Relaxed structures from a DFT study of gaseous ZnMe2(py); name: dimethyl(pyridine)zinc

They can include metastable forms and fragments. An ion may have rearranged or come apart. Learned potentials proposed many of the starting structures.

The neutral form of ZnMe2(py) (7 C, 11 H, 1 N and 1 Zn atoms, singlet), relaxed in ωB97X-D3(BJ):
20
pbc="F F F"
Zn -1.859 -0.439 -0.419
C -2.76 1.255 0.047
H -2.377 2.101 -0.553
H -2.612 1.521 1.11
H -3.849 1.216 -0.121
C -1.673 -2.303 -1.044
H -2.638 -2.749 -1.338
H -1.245 -2.958 -0.263
H -1.008 -2.375 -1.924
C 1.278 -0.831 -0.107
C 2.615 -0.564 0.177
C 2.953 0.697 0.666
C 1.943 1.641 0.85
C 0.633 1.283 0.538
N 0.312 0.073 0.071
H 0.956 -1.802 -0.493
H 3.374 -1.333 0.015
H 3.993 0.944 0.898
H 2.161 2.642 1.229
H -0.198 1.982 0.663

The cation of ZnMe2(py) (7 C, 11 H, 1 N and 1 Zn atoms, charge +1, doublet), relaxed in ωB97X-D3(BJ):
20
pbc="F F F"
Zn 1.349 0.115 0.506
C 1.249 2.123 1.498
H 0.988 2.718 0.613
H 2.246 2.285 1.917
H 0.447 1.9 2.214
C 3.196 -0.41 0.858
H 3.372 -1.401 0.411
H 3.367 -0.458 1.943
H 3.88 0.325 0.41
C -1.467 0.579 -0.218
C -2.702 0.286 -0.778
C -2.869 -0.936 -1.432
C -1.793 -1.822 -1.501
C -0.59 -1.457 -0.916
N -0.431 -0.276 -0.286
H -1.293 1.524 0.3
H -3.517 1.008 -0.702
H -3.831 -1.196 -1.884
H -1.88 -2.788 -2.004
H 0.28 -2.119 -0.948

The anion of ZnMe2(py) (7 C, 11 H, 1 N and 1 Zn atoms, charge -1, doublet), relaxed in ωB97X-D3(BJ):
20
pbc="F F F"
Zn -1.596 -0.381 -0.351
C -2.828 1.178 0.022
H -2.539 2.066 -0.573
H -2.773 1.483 1.085
H -3.89 0.967 -0.202
C -1.766 -2.273 -1.042
H -2.805 -2.565 -1.284
H -1.387 -3.004 -0.302
H -1.165 -2.419 -1.96
C 1.358 -0.827 -0.107
C 2.674 -0.551 0.17
C 3.06 0.73 0.678
C 1.992 1.663 0.866
C 0.698 1.318 0.565
N 0.324 0.077 0.073
H 1.056 -1.804 -0.496
H 3.422 -1.332 -0.007
H 4.099 0.978 0.907
H 2.189 2.67 1.252
H -0.123 2.027 0.705

The neutral form of ZnMe(py) (6 C, 8 H, 1 N and 1 Zn atoms, doublet), relaxed in ωB97X-D3(BJ):
16
pbc="F F F"
Zn -1.31 -1.179 -0.535
C -2.676 -2.415 -1.094
H -3.607 -1.886 -1.35
H -2.351 -2.977 -1.985
H -2.902 -3.143 -0.299
C -0.216 0.938 1.025
C 0.745 1.818 1.437
C 2.032 1.831 0.834
C 2.255 0.888 -0.207
C 1.272 0.022 -0.594
N 0 0.005 -0.001
H -1.209 0.923 1.483
H 0.499 2.514 2.244
H 2.808 2.528 1.153
H 3.221 0.839 -0.718
H 1.437 -0.707 -1.392

The cation of ZnMe(py) (6 C, 8 H, 1 N and 1 Zn atoms, charge +1, singlet), relaxed in ωB97X-D3(BJ):
16
pbc="F F F"
Zn -1.332 -1.209 -0.544
C -2.688 -2.441 -1.096
H -3.607 -1.897 -1.36
H -2.345 -3.008 -1.975
H -2.91 -3.147 -0.282
C -0.201 0.926 1.007
C 0.757 1.833 1.435
C 2.011 1.826 0.82
C 2.263 0.91 -0.203
C 1.257 0.032 -0.576
N 0.046 0.042 0.019
H -1.196 0.899 1.46
H 0.518 2.535 2.237
H 2.786 2.529 1.137
H 3.23 0.871 -0.708
H 1.412 -0.701 -1.372

The anion of ZnMe(py) (6 C, 8 H, 1 N and 1 Zn atoms, charge -1, singlet), relaxed in ωB97X-D3(BJ):
16
pbc="F F F"
Zn 2.048 2.147 2.114
C -0.083 2.014 2.515
H -0.72 2.371 1.677
H -0.425 0.994 2.792
H -0.289 2.674 3.384
C -1.339 -1.505 -1.508
C -1.101 -0.611 -0.462
C 0.203 -0.16 -0.251
C 1.206 -0.629 -1.099
C 0.86 -1.522 -2.114
N -0.385 -1.96 -2.326
H -2.353 -1.877 -1.698
H -1.917 -0.27 0.18
H 0.428 0.54 0.559
H 2.24 -0.299 -0.966
H 1.627 -1.908 -2.797
